Relaxed structures from a DFT study of a Si dangling bond (backed by two Si and one O) near the interface of Hf0.5Zr0.5O2/SiO2 on Si(001)

They can include metastable forms and reference structures, such as a clean host or a free molecule. Learned potentials proposed many of the starting structures, and made any amorphous part.

A periodic cell (H3Hf17O130Si122Zr16, charge -1), relaxed in r2SCAN:
288
Lattice="10.8885 0 0 0 10.8885 0 1.0861 -0.355 38.0228" pbc="T T T"
Si 4.186 9.477 0.035
O 2.844 2.745 0.138
O 8.327 8.103 0.195
Si 4.026 3.862 0.301
Si 9.459 9.267 0.281
Si 1.618 1.699 0.437
Si 2.02 7.075 0.383
Si 7.166 7.003 0.523
Si 7.513 1.807 0.588
Si 9.18 3.588 0.62
Si 2.904 -0.015 1.534
Si 0.251 8.157 1.554
Si 5.554 8.284 1.65
Si 8.476 0.02 1.728
Si 5.667 2.779 1.663
Si 3.039 5.484 1.729
Si 0.112 2.761 1.848
Si 8.296 5.401 1.802
Si 4.247 1.358 2.949
Si 9.783 6.804 2.998
Si 1.559 9.564 2.972
Si 7.003 9.554 3.017
Si 1.564 4.166 3.064
Si 4.377 6.844 3.099
Si 9.786 1.301 3.195
Si 6.924 4.108 3.162
Si 5.625 0.03 4.363
Si 2.934 2.741 4.362
Si 8.349 2.71 4.441
Si 0.217 5.498 4.436
Si 2.918 8.199 4.364
Si 8.394 8.18 4.356
Si 5.638 5.483 4.523
Si 0.265 10.836 4.481
Si 1.607 1.38 5.779
Si 6.974 1.362 5.774
Si 4.251 4.089 5.794
Si 9.735 4.099 5.774
Si 7.058 6.844 5.798
Si 1.575 6.859 5.771
Si 4.284 9.549 5.753
Si 9.733 9.507 5.787
Si 8.358 0.003 7.111
Si 0.217 2.734 7.129
Si 5.635 2.736 7.133
Si 2.91 5.481 7.129
Si 5.661 8.2 7.133
Si 2.953 0.026 7.154
Si 8.392 5.46 7.161
Si 0.206 8.168 7.155
Si 4.315 1.386 8.524
Si 9.716 1.368 8.474
Si 1.563 4.124 8.492
Si 6.999 4.089 8.496
Si 4.294 6.818 8.49
Si 9.746 6.817 8.537
Si 1.57 9.536 8.496
Si 7.025 9.555 8.506
Si 11.057 -0.013 9.831
Si 2.955 2.792 9.84
Si 5.692 0.032 9.875
Si 8.348 2.715 9.854
Si 5.648 5.454 9.863
Si 11.098 5.451 9.889
Si 2.951 8.188 9.859
Si 8.368 8.186 9.881
Si 1.56 1.388 11.081
Si 9.684 4.091 11.204
Si 1.586 6.829 11.225
Si 6.989 6.823 11.229
Si 4.351 9.544 11.207
Si 7.028 1.368 11.294
Si 4.318 4.113 11.279
Si 9.707 9.546 11.274
Si 2.964 0.093 12.414
Si 11.062 2.664 12.447
Si 2.966 5.523 12.616
Si 8.338 5.468 12.586
Si 5.68 8.189 12.641
Si 11.11 8.183 12.59
Si 8.332 -0.028 12.707
Si 5.679 2.738 12.668
Si 1.532 4.048 13.728
Si 1.667 9.616 13.766
Si 4.28 1.32 13.942
Si 9.785 1.335 13.948
Si 9.732 6.823 13.945
Si 7.013 4.129 14.047
Si 4.255 6.926 14.063
Si 7.002 9.491 14.166
Si 2.629 2.524 15.083
Si 10.939 5.192 15.087
Si 0.56 0.196 15.187
Si 8.729 2.98 15.211
Si 3.28 8.782 15.239
Si 5.852 5.777 15.33
Si 5.095 10.409 15.254
Si 8.241 7.856 15.473
O 1.571 1.401 15.638
O 9.847 4.095 15.709
O 7.061 6.775 15.797
H 0.84 5.823 16.169
O 3.069 3.33 16.429
O 8.178 2.211 16.55
O 11.206 10.266 16.597
H 5.367 -0.047 16.657
O 5.11 5.424 16.744
O 2.495 8.663 16.713
O 8.914 8.12 16.964
Si 1.292 9.376 17.56
O 6.48 3.583 17.934
Si 7.861 2.745 18.042
Si 2.593 3.393 17.972
O 10.03 5.936 18.002
O 1.068 3.992 18.084
Si 5.308 4.675 18.15
Si 9.787 7.528 18.206
O 11.228 8.263 18.251
O 9.228 3.497 18.538
O 2.669 1.916 18.603
O 3.823 4.225 18.661
Si 10.507 4.52 18.651
O 1.978 10.27 18.727
O 7.451 1.537 19.011
O 5.925 5.61 19.323
Si 2.07 0.771 19.557
O 9.003 7.764 19.639
O 11.452 1.272 19.929
O 6.644 10.115 20.016
O 10.753 4.782 20.223
Si 7.523 0.581 20.296
O 9.116 0.271 20.476
Si 6.384 5.237 20.834
O 2.937 0.606 20.908
Si 10.381 1.043 21.092
O 7.839 4.597 21.096
Si 9.214 8.032 21.23
Hf 6.002 8.838 21.353
O 5.305 4.187 21.48
O 6.374 6.711 21.534
O 10.41 8.982 21.559
O 7.076 1.246 21.69
O 3.278 5.778 21.714
Zr 9.745 4.499 21.838
O 10.034 2.436 21.919
O 4.149 8.263 21.936
O 9.354 6.637 22.103
O 7.88 8.626 22.059
O 2.875 3.162 22.208
Si 3.912 4.385 22.244
O 1.556 7.69 22.205
O 11.019 0.3 22.387
Si 3.03 7.2 22.426
O 5.402 10.31 22.622
Hf 3.167 1.062 22.819
O 11.322 4.815 23.183
Zr 0.69 9.242 23.158
O 2.58 9.99 23.321
Zr 7.607 6.671 23.376
Hf 6.592 0.88 23.587
O 4.91 1.972 23.627
O 1.605 1.831 23.773
O 3.857 4.615 23.902
O 6.479 5.043 23.858
Hf 10.444 1.564 23.998
O 8.423 1.99 24.043
O 8.877 4.895 23.971
O 3.355 7.218 24.098
O 5.889 7.643 24.097
Hf 1.865 3.84 24.224
Zr 4.44 9.225 24.182
O 11.489 7.846 24.732
Zr 10.447 6.035 24.799
O 8.745 7.481 24.849
O 10.635 10.648 24.806
O 6.265 10.171 24.934
Hf 5.052 5.951 25.035
O 3.729 0.34 25.119
Zr 7.528 3.639 25.073
O 11.004 3.095 25.31
O 1.413 5.486 25.518
O 6.594 1.698 25.595
Zr 4.554 2.225 25.808
O 2.712 3.028 25.961
O 5.601 4.048 25.973
Hf 2.164 7.329 26.079
O 3.722 8.775 26.099
O 6.724 6.286 26.368
O 3.784 6.055 26.571
O 8.636 9.757 26.6
O 9.8 6.003 26.676
Zr 6.831 -0.244 26.828
O 1.472 0.794 26.923
Hf 8.315 7.594 26.859
O 1.278 9.129 26.942
Hf 10.539 10.449 26.858
O 8.011 3.758 26.975
Zr 3.033 10.478 26.989
O 9.944 1.48 27.121
Hf 0.934 2.732 27.222
O 4.732 0.875 27.414
O 6.525 8.798 27.637
Zr 6.507 4.931 27.954
O 1.903 6.879 28.114
O 9.964 7.928 28.125
O 7.302 1.141 28.255
O 10.402 3.933 28.274
O 2.253 3.763 28.398
Hf 8.891 2.515 28.477
O 4.915 3.642 28.478
Zr 3.362 5.473 28.571
O 8.03 6.184 28.617
Hf 9.962 5.866 28.85
O 5.221 6.4 28.928
O 10.616 10.342 28.945
O 2.782 9.711 28.971
Zr 11.718 8.518 29.077
Zr 5.622 1.881 29.29
O 0.914 1.872 29.429
O 7.304 3.477 29.482
Hf 5.779 8.33 29.482
O 5.427 10.473 29.733
O 3.735 1.501 29.961
O 11.087 6.927 30.211
Hf 2.354 2.957 30.294
O 9.264 1.887 30.361
O 2.919 5.088 30.457
O 7.384 8.19 30.471
Hf 3.625 10.363 30.617
Zr 10.892 0.494 30.686
O 9.549 4.69 30.811
O 4.424 8.475 30.986
O 0.903 9.365 30.993
O 5.836 2.529 31.333
Zr 7.92 3.262 31.512
O 1.975 0.868 31.687
O 1.042 3.688 31.725
Si 10.575 4.515 32.042
Si 7.716 8.409 32.039
O 3.489 3.36 32.165
O 7.073 4.97 32.161
O 9.181 7.853 32.29
Hf 11.172 7.87 32.26
O 9.882 0.124 32.395
O 2.403 7.22 32.352
O 7.474 9.963 32.385
Si 4.83 2.602 32.619
Zr 2.519 5.182 32.581
O 7.787 1.707 32.717
O 11.226 5.82 32.721
O 3.209 9.841 32.782
O 6.509 7.612 32.871
Si 8.4 0.253 33.031
O 4.28 1.107 32.973
Si 2.759 0.482 33.088
O 9.753 3.604 33.144
O 4.734 5.961 33.058
Hf 4.061 7.963 33.08
Si 6.382 5.959 33.208
O 5.436 3.33 33.941
O 11.191 8.732 34.032
O 1.929 0.787 34.399
O 2.429 5.213 34.53
O 8.243 0.068 34.644
O 7.192 5.835 34.609
Si 9.981 3.443 34.817
O 3.396 7.621 34.91
O 11.508 2.886 35.141
O 8.782 2.51 35.316
O 9.253 7.473 35.324
O 3.483 2.552 35.401
O 9.638 4.92 35.362
Si 1.957 1.958 35.542
Si 5.11 2.811 35.48
Si 10.742 8.153 35.47
O 6.199 1.59 35.609
Si 8.488 6.067 35.586
Si 2.429 6.466 35.566
Si 7.804 1.248 35.664
O 11.807 6.987 35.819
O 5.434 3.825 36.71
O 10.802 9.238 36.699
O 1.871 1.273 36.999
O 2.85 5.886 37.015
O 7.876 5.995 37.078
O 8.181 0.811 37.154
H 10.733 3.64 37.299
O 4.081 7.917 37.937

A periodic cell (H3Hf17O130Si122Zr16, charge -1), relaxed in r2SCAN:
288
Lattice="10.8885 0 0 0 10.8885 0 1.0861 -0.355 38.0228" pbc="T T T"
O 2.839 2.794 0.078
O 8.374 8.091 0.137
Si 4.043 3.886 0.288
Si 9.486 9.274 0.271
Si 1.578 1.815 0.41
Si 2.021 7.057 0.373
Si 7.263 6.96 0.496
Si 7.515 1.805 0.595
Si 9.178 3.58 0.627
Si 3.727 9.047 1.122
Si 0.279 8.172 1.548
Si 2.762 0.153 1.626
Si 8.495 0.021 1.719
Si 5.673 2.792 1.656
Si 3.059 5.494 1.729
Si 8.326 5.386 1.82
Si 5.72 8.147 1.772
Si 0.097 2.791 1.871
Si 4.264 1.401 2.988
Si 9.804 6.819 3.007
Si 1.557 9.563 2.999
Si 1.581 4.178 3.077
Si 7.056 9.577 3.068
Si 9.783 1.302 3.212
Si 6.924 4.108 3.176
Si 4.383 6.81 3.152
Si 2.933 8.217 4.349
Si 5.624 0.03 4.386
Si 2.926 2.747 4.393
Si 8.35 2.715 4.431
Si 8.413 8.171 4.389
Si 0.233 5.511 4.451
Si 0.224 10.842 4.516
Si 5.646 5.435 4.567
Si 1.593 1.376 5.795
Si 6.984 1.37 5.782
Si 4.248 4.068 5.836
Si 9.739 4.1 5.771
Si 7.06 6.831 5.813
Si 1.596 6.875 5.784
Si 4.282 9.544 5.771
Si 9.723 9.505 5.828
Si 8.35 -0.001 7.13
Si 0.214 2.735 7.136
Si 2.909 5.478 7.144
Si 5.664 8.195 7.139
Si 2.949 0.025 7.161
Si 5.637 2.723 7.154
Si 8.398 5.453 7.168
Si 0.211 8.164 7.17
Si 4.311 1.377 8.537
Si 9.713 1.369 8.481
Si 1.558 4.123 8.501
Si 7.001 4.086 8.504
Si 4.294 6.816 8.497
Si 9.747 6.814 8.544
Si 1.572 9.535 8.505
Si 7.017 9.552 8.518
Si 11.053 -0.014 9.837
Si 2.951 2.789 9.847
Si 5.682 0.023 9.888
Si 8.346 2.712 9.863
Si 5.648 5.451 9.869
Si 11.097 5.451 9.898
Si 2.95 8.186 9.865
Si 8.366 8.183 9.886
Si 1.559 1.384 11.088
Si 9.683 4.089 11.209
Si 1.584 6.828 11.233
Si 6.987 6.821 11.234
Si 4.345 9.537 11.221
Si 7.024 1.363 11.299
Si 4.315 4.11 11.283
Si 9.704 9.543 11.279
Si 2.959 0.088 12.424
Si 11.059 2.661 12.451
Si 2.964 5.52 12.621
Si 8.336 5.465 12.589
Si 5.677 8.185 12.649
Si 11.108 8.181 12.596
Si 8.329 -0.032 12.713
Si 5.676 2.735 12.672
Si 1.528 4.046 13.731
Si 1.661 9.613 13.775
Si 4.278 1.317 13.947
Si 9.729 6.82 13.948
Si 9.782 1.333 13.952
Si 7.01 4.128 14.05
Si 4.251 6.925 14.066
Si 6.998 9.488 14.171
Si 2.625 2.521 15.083
Si 10.936 5.19 15.09
Si 0.557 0.195 15.192
Si 8.727 2.98 15.211
Si 3.277 8.779 15.243
Si 5.848 5.776 15.33
Si 5.091 10.406 15.26
Si 8.236 7.853 15.473
O 1.569 1.4 15.645
O 9.845 4.093 15.715
O 7.058 6.771 15.803
H 0.838 5.819 16.172
O 3.068 3.331 16.428
O 8.174 2.211 16.551
O 11.202 10.266 16.604
H 5.365 -0.049 16.662
O 5.101 5.424 16.743
O 2.492 8.659 16.719
O 8.911 8.12 16.964
Si 1.288 9.372 17.563
O 6.481 3.592 17.937
Si 7.859 2.748 18.04
Si 2.592 3.391 17.969
O 10.024 5.933 18
O 1.067 3.989 18.085
Si 5.303 4.677 18.147
Si 9.783 7.526 18.202
O 11.224 8.259 18.255
O 9.227 3.493 18.543
O 2.67 1.912 18.598
Si 10.506 4.519 18.647
O 3.821 4.222 18.663
O 1.972 10.265 18.733
O 7.442 1.541 19.009
O 5.916 5.616 19.321
Si 2.067 0.771 19.552
O 8.997 7.761 19.637
O 11.451 1.279 19.924
O 6.642 10.115 20.01
O 10.751 4.785 20.22
Si 7.52 0.581 20.289
O 9.114 0.274 20.467
Si 6.377 5.24 20.828
O 2.934 0.608 20.904
Si 10.378 1.047 21.083
O 7.832 4.602 21.093
Si 9.208 8.033 21.226
Hf 5.997 8.839 21.343
O 5.3 4.188 21.476
O 6.366 6.712 21.532
O 10.401 8.986 21.555
O 7.075 1.245 21.685
O 3.272 5.781 21.709
Zr 9.739 4.502 21.829
O 10.028 2.438 21.914
O 4.143 8.265 21.934
O 9.351 6.639 22.102
O 7.872 8.625 22.054
O 2.867 3.165 22.203
Si 3.906 4.387 22.237
O 1.55 7.693 22.198
O 11.016 0.303 22.379
Si 3.023 7.203 22.42
O 5.398 10.311 22.614
Hf 3.16 1.065 22.813
O 11.315 4.819 23.176
Zr 0.683 9.246 23.15
O 2.574 9.992 23.316
Zr 7.6 6.672 23.368
Hf 6.587 0.882 23.579
O 4.905 1.974 23.619
O 1.599 1.834 23.768
O 3.851 4.616 23.896
O 6.472 5.044 23.853
Hf 10.438 1.568 23.988
O 8.417 1.993 24.038
O 8.87 4.898 23.967
O 3.347 7.219 24.093
O 5.883 7.644 24.093
Hf 1.857 3.844 24.215
Zr 4.435 9.225 24.172
O 11.483 7.85 24.725
Zr 10.441 6.04 24.789
O 8.738 7.486 24.841
O 10.627 10.652 24.798
O 6.258 10.173 24.928
Hf 5.045 5.954 25.028
O 3.722 0.346 25.112
Zr 7.523 3.642 25.065
O 10.997 3.099 25.301
O 1.406 5.49 25.511
O 6.587 1.701 25.588
Zr 4.547 2.23 25.795
O 2.705 3.033 25.954
O 5.595 4.052 25.969
Hf 2.157 7.333 26.071
O 3.715 8.779 26.091
O 6.717 6.29 26.36
O 3.778 6.059 26.565
O 8.628 9.763 26.592
O 9.793 6.008 26.667
Zr 6.823 -0.238 26.818
Hf 8.308 7.6 26.847
Hf 10.531 10.454 26.849
O 1.463 0.8 26.916
O 1.271 9.135 26.934
O 8.005 3.763 26.969
Zr 3.026 10.484 26.977
O 9.936 1.485 27.113
Hf 0.927 2.737 27.21
O 4.725 0.883 27.406
O 6.518 8.803 27.627
Zr 6.5 4.937 27.945
O 1.895 6.883 28.107
O 9.959 7.935 28.114
O 7.296 1.147 28.247
O 10.397 3.938 28.265
O 2.245 3.767 28.39
Hf 8.885 2.521 28.467
O 4.907 3.65 28.473
Zr 3.356 5.478 28.561
O 8.023 6.192 28.61
Hf 9.955 5.872 28.837
O 5.215 6.406 28.921
O 10.607 10.348 28.938
O 2.772 9.719 28.961
Zr 11.71 8.524 29.067
Zr 5.616 1.889 29.277
O 0.906 1.876 29.424
O 7.296 3.482 29.473
Hf 5.775 8.335 29.469
O 5.42 10.476 29.722
O 3.73 1.506 29.952
O 11.077 6.934 30.202
Hf 2.349 2.959 30.284
O 9.255 1.892 30.355
O 2.915 5.09 30.45
O 7.38 8.207 30.462
Hf 3.618 10.368 30.603
Zr 10.884 0.499 30.678
O 9.541 4.695 30.796
O 4.413 8.477 30.97
O 0.893 9.371 30.985
O 5.829 2.538 31.323
Zr 7.912 3.268 31.501
O 1.973 0.872 31.677
O 1.033 3.692 31.714
Si 10.565 4.519 32.026
Si 7.709 8.42 32.031
O 3.48 3.361 32.161
O 7.073 4.98 32.152
Hf 11.162 7.875 32.248
O 2.392 7.222 32.334
O 9.171 7.86 32.286
O 9.875 0.135 32.392
O 7.467 9.972 32.389
Si 4.826 2.61 32.611
Zr 2.507 5.184 32.565
O 7.777 1.717 32.714
O 11.216 5.823 32.708
O 3.21 9.847 32.773
O 6.499 7.622 32.859
Si 8.394 0.265 33.029
O 4.281 1.113 32.968
O 4.731 5.964 33.044
Si 2.76 0.489 33.076
O 9.742 3.608 33.127
Hf 4.051 7.963 33.053
Si 6.378 5.968 33.195
O 5.442 3.339 33.928
O 11.192 8.742 34.018
O 1.933 0.8 34.389
O 2.424 5.221 34.514
O 8.235 0.085 34.644
O 7.191 5.855 34.598
Si 9.977 3.458 34.799
O 3.394 7.63 34.891
O 11.507 2.906 35.112
O 8.781 2.528 35.317
O 9.644 4.938 35.334
O 9.253 7.493 35.313
O 3.484 2.575 35.38
Si 1.956 1.987 35.514
Si 5.112 2.833 35.47
Si 2.428 6.475 35.547
Si 10.747 8.169 35.46
O 6.191 1.598 35.606
Si 8.494 6.081 35.565
Si 7.802 1.269 35.664
O 11.807 6.997 35.805
O 5.455 3.85 36.692
O 10.824 9.258 36.685
O 1.855 1.317 36.979
O 2.852 5.889 36.993
O 7.893 5.992 37.063
O 8.159 0.817 37.155
H 10.739 3.654 37.313
O 4.134 7.896 37.857

A periodic cell (H3Hf17O130Si122Zr16, net moment 1 μB), relaxed in r2SCAN:
288
Lattice="10.8885 0 0 0 10.8885 0 1.0861 -0.355 38.0228" pbc="T T T"
O 2.85 2.744 0.142
O 8.324 8.117 0.199
Si 4.032 3.865 0.288
Si 9.462 9.278 0.265
Si 1.588 1.747 0.417
Si 2.007 7.058 0.388
Si 7.208 6.974 0.5
Si 4.114 9.409 0.451
Si 7.51 1.806 0.572
Si 9.181 3.586 0.606
Si 0.242 8.157 1.547
Si 2.819 0.073 1.623
Si 8.485 0.028 1.718
Si 5.674 2.79 1.655
Si 3.032 5.47 1.728
Si 8.312 5.391 1.804
Si 5.644 8.198 1.752
Si 0.1 2.774 1.858
Si 4.274 1.389 2.982
Si 9.787 6.802 3.005
Si 1.529 9.539 3.006
Si 1.561 4.165 3.077
Si 4.346 6.808 3.138
Si 7.038 9.582 3.053
Si 9.784 1.302 3.2
Si 6.928 4.109 3.165
Si 5.63 0.035 4.39
Si 2.929 2.746 4.384
Si 8.349 2.712 4.449
Si 0.216 5.498 4.449
Si 2.915 8.198 4.391
Si 8.405 8.174 4.377
Si 5.647 5.47 4.545
Si 0.254 10.844 4.503
Si 1.607 1.379 5.797
Si 6.981 1.369 5.792
Si 4.25 4.086 5.814
Si 9.734 4.099 5.784
Si 7.058 6.843 5.814
Si 1.571 6.854 5.791
Si 9.733 9.505 5.807
Si 4.286 9.551 5.772
Si 8.36 0.003 7.127
Si 0.214 2.735 7.143
Si 2.91 5.479 7.146
Si 5.662 8.198 7.148
Si 2.951 0.025 7.17
Si 5.636 2.735 7.151
Si 8.393 5.457 7.174
Si 0.206 8.166 7.174
Si 4.314 1.386 8.538
Si 9.716 1.368 8.489
Si 1.561 4.122 8.506
Si 6.999 4.09 8.511
Si 4.294 6.816 8.505
Si 1.57 9.536 8.512
Si 7.026 9.553 8.519
Si 9.744 6.815 8.551
Si 11.056 -0.014 9.845
Si 5.692 0.032 9.886
Si 8.347 2.714 9.866
Si 2.954 2.791 9.853
Si 11.097 5.449 9.901
Si 5.648 5.453 9.877
Si 2.95 8.187 9.871
Si 8.367 8.184 9.894
Si 1.56 1.387 11.092
Si 9.682 4.09 11.215
Si 1.584 6.828 11.235
Si 6.988 6.822 11.242
Si 4.351 9.543 11.215
Si 7.027 1.367 11.305
Si 4.317 4.112 11.291
Si 9.706 9.544 11.285
Si 2.964 0.092 12.423
Si 11.06 2.662 12.455
Si 2.964 5.522 12.624
Si 8.337 5.466 12.598
Si 5.679 8.19 12.649
Si 11.109 8.181 12.599
Si 8.329 -0.03 12.717
Si 5.678 2.736 12.679
Si 1.53 4.048 13.733
Si 1.666 9.615 13.772
Si 4.279 1.317 13.951
Si 9.784 1.332 13.954
Si 9.732 6.822 13.953
Si 7.011 4.127 14.058
Si 4.252 6.928 14.067
Si 7 9.49 14.175
Si 2.626 2.524 15.088
Si 10.939 5.191 15.095
Si 0.558 0.193 15.193
Si 8.728 2.976 15.219
Si 3.278 8.78 15.247
Si 5.845 5.778 15.337
Si 5.093 10.408 15.264
Si 8.239 7.855 15.479
O 1.568 1.401 15.635
O 9.847 4.092 15.706
O 7.059 6.773 15.792
H 0.846 5.822 16.172
O 3.065 3.336 16.426
O 8.181 2.202 16.553
O 11.203 10.26 16.596
H 5.369 -0.046 16.665
O 5.094 5.435 16.743
O 2.491 8.659 16.714
O 8.912 8.12 16.963
Si 1.287 9.371 17.566
O 6.485 3.6 17.902
Si 7.856 2.75 18.042
Si 2.59 3.392 17.973
O 10.025 5.932 17.991
O 1.066 3.992 18.081
Si 5.305 4.678 18.146
Si 9.783 7.522 18.208
O 11.224 8.256 18.25
O 9.227 3.495 18.535
O 2.668 1.91 18.589
O 3.823 4.22 18.659
Si 10.505 4.52 18.651
O 1.972 10.268 18.726
O 7.423 1.555 19.014
O 5.923 5.609 19.319
Si 2.068 0.773 19.553
O 8.995 7.757 19.636
O 11.454 1.281 19.922
O 6.642 10.117 20.006
O 10.749 4.79 20.219
Si 7.518 0.583 20.288
O 9.115 0.282 20.447
Si 6.378 5.24 20.832
O 2.938 0.608 20.9
Si 10.375 1.048 21.078
O 7.834 4.601 21.092
Si 9.207 8.034 21.227
Hf 5.997 8.842 21.343
O 5.301 4.188 21.476
O 6.366 6.714 21.53
O 10.403 8.986 21.545
O 7.082 1.24 21.688
O 3.274 5.78 21.709
Zr 9.738 4.502 21.833
O 10.026 2.439 21.909
O 4.144 8.265 21.937
O 9.35 6.64 22.103
O 7.872 8.628 22.052
O 2.868 3.164 22.201
Si 3.907 4.386 22.238
O 1.55 7.692 22.195
O 11.007 0.302 22.375
Si 3.023 7.201 22.42
O 5.396 10.313 22.614
Hf 3.16 1.065 22.812
Zr 0.683 9.245 23.146
O 11.315 4.819 23.176
O 2.572 9.993 23.313
Zr 7.598 6.673 23.37
Hf 6.587 0.881 23.581
O 4.905 1.974 23.62
O 1.597 1.834 23.765
O 3.851 4.614 23.898
O 6.471 5.044 23.856
Hf 10.436 1.568 23.984
O 8.416 1.996 24.039
O 8.869 4.898 23.965
O 3.345 7.217 24.093
O 5.881 7.643 24.095
Hf 1.857 3.844 24.214
Zr 4.433 9.223 24.17
O 11.482 7.85 24.723
Zr 10.44 6.039 24.789
O 8.737 7.485 24.843
O 10.627 10.653 24.797
O 6.256 10.173 24.928
Hf 5.043 5.953 25.03
O 3.719 0.345 25.111
Zr 7.523 3.642 25.067
O 10.996 3.098 25.301
O 1.404 5.489 25.512
O 6.587 1.7 25.59
Zr 4.546 2.232 25.793
O 2.703 3.033 25.955
O 5.594 4.051 25.974
Hf 2.154 7.333 26.069
O 3.713 8.778 26.09
O 6.715 6.29 26.365
O 3.776 6.059 26.569
O 8.629 9.762 26.592
O 9.791 6.007 26.669
Zr 6.825 -0.239 26.816
Hf 8.307 7.598 26.847
Hf 10.532 10.456 26.844
O 1.462 0.801 26.921
O 1.268 9.134 26.934
O 8.002 3.761 26.974
Zr 3.026 10.486 26.972
O 9.935 1.485 27.114
Hf 0.924 2.739 27.206
O 4.72 0.887 27.408
O 6.519 8.802 27.628
Zr 6.497 4.936 27.947
O 1.887 6.879 28.108
O 9.957 7.932 28.118
O 7.292 1.144 28.25
O 10.394 3.935 28.27
O 2.242 3.766 28.395
Hf 8.881 2.519 28.465
O 4.902 3.652 28.482
Zr 3.351 5.478 28.561
O 8.022 6.186 28.614
Hf 9.954 5.872 28.834
O 5.21 6.406 28.925
O 10.606 10.346 28.938
O 2.771 9.711 28.958
Zr 11.709 8.523 29.063
Zr 5.611 1.887 29.273
O 0.903 1.875 29.433
O 7.292 3.477 29.478
Hf 5.775 8.334 29.465
O 5.413 10.471 29.721
O 3.728 1.503 29.962
O 11.071 6.936 30.211
Hf 2.347 2.958 30.285
O 9.249 1.888 30.359
O 2.908 5.094 30.457
O 7.38 8.201 30.463
Hf 3.611 10.364 30.598
Zr 10.88 0.497 30.675
O 9.539 4.688 30.811
O 4.415 8.473 30.976
O 0.9 9.37 30.985
O 5.831 2.527 31.331
Zr 7.911 3.26 31.495
O 1.97 0.871 31.686
O 1.037 3.69 31.726
Si 10.568 4.516 32.036
Si 7.707 8.421 32.029
O 3.483 3.363 32.166
O 7.073 4.972 32.161
Hf 11.16 7.871 32.234
O 2.392 7.222 32.344
O 9.169 7.865 32.299
O 9.874 0.125 32.395
O 7.459 9.973 32.385
Si 4.825 2.606 32.611
Zr 2.507 5.183 32.563
O 7.783 1.719 32.731
O 11.216 5.821 32.719
O 3.213 9.846 32.777
O 6.5 7.62 32.863
Si 8.393 0.26 33.022
O 4.276 1.119 32.995
Hf 4.057 7.965 33.039
Si 2.758 0.485 33.079
O 9.752 3.605 33.146
O 4.731 5.963 33.051
Si 6.378 5.967 33.194
O 5.434 3.336 33.938
O 11.199 8.728 34.023
O 1.931 0.786 34.399
O 2.431 5.229 34.526
O 8.234 0.072 34.643
O 7.189 5.851 34.603
Si 9.978 3.448 34.806
O 3.411 7.649 34.904
O 11.505 2.892 35.145
O 8.785 2.517 35.336
O 9.26 7.478 35.335
O 3.479 2.561 35.416
O 9.639 4.922 35.365
Si 1.952 1.966 35.524
Si 5.106 2.819 35.467
Si 2.444 6.49 35.541
Si 10.753 8.157 35.456
O 6.19 1.592 35.619
Si 8.49 6.07 35.565
Si 7.801 1.257 35.652
O 11.824 7.005 35.839
O 5.434 3.83 36.706
O 10.802 9.248 36.691
O 1.86 1.284 36.992
O 2.888 5.921 36.998
O 7.874 6 37.067
O 8.156 0.8 37.151
H 10.755 3.653 37.3
O 4.113 7.919 37.998
